Relaxed crystal structures

Si(CN2)2 (Pn-3m), relaxed in r2SCAN:
{"group": "Pn-3m", "origin": 2, "cell": {"a": 6.641}, "sites": [["Si", "2a", 0.25, 0.25, 0.25], ["C", "4b", 0, 0, 0], ["N", "8e", 0.1043, 0.1043, 0.1043]]}

NaSi2N3 (Cmc21), relaxed in r2SCAN:
{"group": "Cmc2_1", "cell": {"a": 9.453, "b": 5.489, "c": 4.875}, "sites": [["Na", "4a", 0, 0.1638, 0], ["Si", "8b", 0.1708, 0.3462, 0.4728], ["N", "4a", 0, 0.2735, 0.5152], ["N", "8b", 0.2192, 0.3747, 0.1253]]}

Si3N4 (P31c), relaxed in r2SCAN:
{"group": "P31c", "cell": {"a": 7.752, "c": 5.62}, "sites": [["Si", "6c", 0.082, 0.5125, 0], ["Si", "6c", 0.0863, 0.8329, 0.2921], ["N", "2a", 0, 0, 0.2927], ["N", "2b", "1/3", "2/3", 0.9444], ["N", "6c", 0.0034, 0.6852, 0.0386], ["N", "6c", 0.0455, 0.3902, 0.2727]]}
